Relaxed structures: SrPb2SnTe4

In SrPb2SnTe4, every Sr atom was replaced by Ca or Ba. Each began in the structure of SrPb2SnTe4, and the atoms and the lattice relaxed within its symmetry.

SrPb2SnTe4 (P4/mmm), relaxed in optB88-vdW (VASP):
{"group": "P4/mmm", "cell": {"a": 4.63, "c": 13.191}, "sites": [["Pb", "2h", 0.5, 0.5, 0.2524], ["Sn", "1b", 0, 0, 0.5], ["Sr", "1a", 0, 0, 0], ["Te", "1c", 0.5, 0.5, 0], ["Te", "1d", 0.5, 0.5, 0.5], ["Te", "2g", 0, 0, 0.2553]]}

SrPb2SnTe4 (P4/mmm), relaxed in mBEEF (VASP):
{"group": "P4/mmm", "cell": {"a": 4.61, "c": 13.179}, "sites": [["Pb", "2h", 0.5, 0.5, 0.2545], ["Sn", "1b", 0, 0, 0.5], ["Sr", "1a", 0, 0, 0], ["Te", "1c", 0.5, 0.5, 0], ["Te", "1d", 0.5, 0.5, 0.5], ["Te", "2g", 0, 0, 0.2581]]}

SrPb2SnTe4 (P4/mmm), relaxed in r2SCAN+rVV10 (our DFT code):
{"group": "P4/mmm", "cell": {"a": 4.59, "c": 13.084}, "sites": [["Pb", "2h", 0.5, 0.5, 0.2531], ["Sn", "1b", 0, 0, 0.5], ["Sr", "1a", 0, 0, 0], ["Te", "1c", 0.5, 0.5, 0], ["Te", "1d", 0.5, 0.5, 0.5], ["Te", "2g", 0, 0, 0.2565]]}

CaPb2SnTe4 (P4/mmm), relaxed in optB88-vdW (VASP):
{"group": "P4/mmm", "cell": {"a": 4.577, "c": 13.027}, "sites": [["Ca", "1a", 0, 0, 0], ["Pb", "2h", 0.5, 0.5, 0.2501], ["Sn", "1b", 0, 0, 0.5], ["Te", "1c", 0.5, 0.5, 0], ["Te", "1d", 0.5, 0.5, 0.5], ["Te", "2g", 0, 0, 0.2488]]}

CaPb2SnTe4 (P4/mmm), relaxed in mBEEF (VASP):
{"group": "P4/mmm", "cell": {"a": 4.55, "c": 12.997}, "sites": [["Ca", "1a", 0, 0, 0], ["Pb", "2h", 0.5, 0.5, 0.2512], ["Sn", "1b", 0, 0, 0.5], ["Te", "1c", 0.5, 0.5, 0], ["Te", "1d", 0.5, 0.5, 0.5], ["Te", "2g", 0, 0, 0.2518]]}

CaPb2SnTe4 (P4/mmm), relaxed in r2SCAN+rVV10 (our DFT code):
{"group": "P4/mmm", "cell": {"a": 4.537, "c": 12.919}, "sites": [["Ca", "1a", 0, 0, 0], ["Pb", "2h", 0.5, 0.5, 0.2506], ["Sn", "1b", 0, 0, 0.5], ["Te", "1c", 0.5, 0.5, 0], ["Te", "1d", 0.5, 0.5, 0.5], ["Te", "2g", 0, 0, 0.2503]]}

BaPb2SnTe4 (P4/mmm), unstable to distortion according to a learned potential, relaxed in PBEsol (our DFT code):
{"group": "P4/mmm", "cell": {"a": 4.627, "c": 13.156}, "sites": [["Ba", "1a", 0, 0, 0], ["Pb", "2h", 0.5, 0.5, 0.2549], ["Sn", "1b", 0, 0, 0.5], ["Te", "1c", 0.5, 0.5, 0], ["Te", "1d", 0.5, 0.5, 0.5], ["Te", "2g", 0, 0, 0.262]]}

BaPb2SnTe4 (P4/mmm), unstable to distortion according to a learned potential, relaxed in optB88-vdW (VASP):
{"group": "P4/mmm", "cell": {"a": 4.704, "c": 13.354}, "sites": [["Ba", "1a", 0, 0, 0], ["Pb", "2h", 0.5, 0.5, 0.2547], ["Sn", "1b", 0, 0, 0.5], ["Te", "1c", 0.5, 0.5, 0], ["Te", "1d", 0.5, 0.5, 0.5], ["Te", "2g", 0, 0, 0.261]]}

BaPb2SnTe4 (P4/mmm), unstable to distortion according to a learned potential, relaxed in mBEEF (VASP):
{"group": "P4/mmm", "cell": {"a": 4.688, "c": 13.364}, "sites": [["Ba", "1a", 0, 0, 0], ["Pb", "2h", 0.5, 0.5, 0.2582], ["Sn", "1b", 0, 0, 0.5], ["Te", "1c", 0.5, 0.5, 0], ["Te", "1d", 0.5, 0.5, 0.5], ["Te", "2g", 0, 0, 0.2638]]}

BaPb2SnTe4 (P4/mmm), unstable to distortion according to a learned potential, relaxed in r2SCAN+rVV10 (our DFT code):
{"group": "P4/mmm", "cell": {"a": 4.668, "c": 13.254}, "sites": [["Ba", "1a", 0, 0, 0], ["Pb", "2h", 0.5, 0.5, 0.2558], ["Sn", "1b", 0, 0, 0.5], ["Te", "1c", 0.5, 0.5, 0], ["Te", "1d", 0.5, 0.5, 0.5], ["Te", "2g", 0, 0, 0.2622]]}

BaPb2SnTe4 (P4/mmm), unstable to distortion according to a learned potential, relaxed in HSE06 (our DFT code):
{"group": "P4/mmm", "cell": {"a": 4.687, "c": 13.276}, "sites": [["Ba", "1a", 0, 0, 0], ["Pb", "2h", 0.5, 0.5, 0.2561], ["Sn", "1b", 0, 0, 0.5], ["Te", "1c", 0.5, 0.5, 0], ["Te", "1d", 0.5, 0.5, 0.5], ["Te", "2g", 0, 0, 0.2621]]}

CaPb2SnTe4 (P4/mmm), held on the lattice of SrPb2SnTe4, relaxed in r2SCAN (our DFT code):
{"group": "P4/mmm", "cell": {"a": 4.62, "c": 13.172}, "sites": [["Ca", "1a", 0, 0, 0], ["Pb", "2h", 0.5, 0.5, 0.2508], ["Sn", "1b", 0, 0, 0.5], ["Te", "1c", 0.5, 0.5, 0], ["Te", "1d", 0.5, 0.5, 0.5], ["Te", "2g", 0, 0, 0.2505]]}

CaPb2SnTe4 (P4/mmm), held on the lattice of SrPb2SnTe4, relaxed in PBEsol (our DFT code):
{"group": "P4/mmm", "cell": {"a": 4.554, "c": 12.994}, "sites": [["Ca", "1a", 0, 0, 0], ["Pb", "2h", 0.5, 0.5, 0.2505], ["Sn", "1b", 0, 0, 0.5], ["Te", "1c", 0.5, 0.5, 0], ["Te", "1d", 0.5, 0.5, 0.5], ["Te", "2g", 0, 0, 0.2509]]}

CaPb2SnTe4 (P4/mmm), held on the lattice of SrPb2SnTe4, relaxed in optB88-vdW (VASP):
{"group": "P4/mmm", "cell": {"a": 4.63, "c": 13.191}, "sites": [["Ca", "1a", 0, 0, 0], ["Pb", "2h", 0.5, 0.5, 0.2502], ["Sn", "1b", 0, 0, 0.5], ["Te", "1c", 0.5, 0.5, 0], ["Te", "1d", 0.5, 0.5, 0.5], ["Te", "2g", 0, 0, 0.2489]]}

CaPb2SnTe4 (P4/mmm), held on the lattice of SrPb2SnTe4, relaxed in mBEEF (VASP):
{"group": "P4/mmm", "cell": {"a": 4.61, "c": 13.179}, "sites": [["Ca", "1a", 0, 0, 0], ["Pb", "2h", 0.5, 0.5, 0.2513], ["Sn", "1b", 0, 0, 0.5], ["Te", "1c", 0.5, 0.5, 0], ["Te", "1d", 0.5, 0.5, 0.5], ["Te", "2g", 0, 0, 0.2518]]}

CaPb2SnTe4 (P4/mmm), held on the lattice of SrPb2SnTe4, relaxed in r2SCAN+rVV10 (our DFT code):
{"group": "P4/mmm", "cell": {"a": 4.59, "c": 13.084}, "sites": [["Ca", "1a", 0, 0, 0], ["Pb", "2h", 0.5, 0.5, 0.2508], ["Sn", "1b", 0, 0, 0.5], ["Te", "1c", 0.5, 0.5, 0], ["Te", "1d", 0.5, 0.5, 0.5], ["Te", "2g", 0, 0, 0.2505]]}

CaPb2SnTe4 (P4/mmm), held on the lattice of SrPb2SnTe4, relaxed in HSE06 (our DFT code):
{"group": "P4/mmm", "cell": {"a": 4.611, "c": 13.105}, "sites": [["Ca", "1a", 0, 0, 0], ["Pb", "2h", 0.5, 0.5, 0.2506], ["Sn", "1b", 0, 0, 0.5], ["Te", "1c", 0.5, 0.5, 0], ["Te", "1d", 0.5, 0.5, 0.5], ["Te", "2g", 0, 0, 0.2507]]}
